Relaxed crystal structures

NiMn3O8 (R-3m), relaxed in r2SCAN+U:
{"group": "R-3m", "cell": {"a": 5.706, "c": 13.67}, "sites": [["Ni", "3a", 0, 0, 0], ["Mn", "9d", 0.5, 0, 0.5], ["O", "6c", 0, 0, 0.2372], ["O", "18h", 0.1469, -0.1469, 0.0866]]}

MnAsO4 (C2/c), relaxed in r2SCAN+U:
{"group": "C2/c", "cell": {"a": 5.504, "b": 7.918, "c": 6.547, "beta": 95.71}, "sites": [["Mn", "4a", 0, 0, 0], ["As", "4e", 0, 0.348, 0.25], ["O", "8f", 0.0009, 0.2363, 0.0331], ["O", "8f", 0.251, 0.4762, 0.2647]]}

CaMn2O8 (P-3m1), relaxed in r2SCAN+U:
{"group": "P-3m1", "cell": {"a": 6.033, "c": 5.194}, "sites": [["Ca", "1a", 0, 0, 0], ["Mn", "2d", "1/3", "2/3", 0.3417], ["O", "2d", "1/3", "2/3", 0.644], ["O", "6i", 0.1884, 0.8116, 0.2419]]}

MnTeO5 (P-1), relaxed in r2SCAN+U:
{"group": "P-1", "cell": {"a": 6.47, "b": 4.677, "c": 5.241, "alpha": 89.03, "beta": 102.12, "gamma": 70.09}, "sites": [["Mn", "2i", 0.2859, 0.124, 0.2918], ["Te", "2i", 0.2737, 0.6012, 0.7823], ["O", "2i", 0.0065, 0.0859, 0.2549], ["O", "2i", 0.2022, 0.3087, 0.9611], ["O", "2i", 0.2024, 0.4743, 0.4483], ["O", "2i", 0.4019, 0.8773, 0.63], ["O", "2i", 0.405, 0.7143, 0.1276]]}

MnV2O7 (P21/c), relaxed in r2SCAN+U:
{"group": "P2_1/c", "cell": {"a": 5.191, "b": 6.862, "c": 9.595, "beta": 121.12}, "sites": [["Mn", "2a", 0, 0, 0], ["V", "4e", 0.4002, 0.2112, 0.3786], ["O", "2d", 0.5, 0, 0.5], ["O", "4e", 0.1321, 0.151, 0.1869], ["O", "4e", 0.2642, 0.1298, 0.9566], ["O", "4e", 0.297, 0.6907, 0.6196]]}
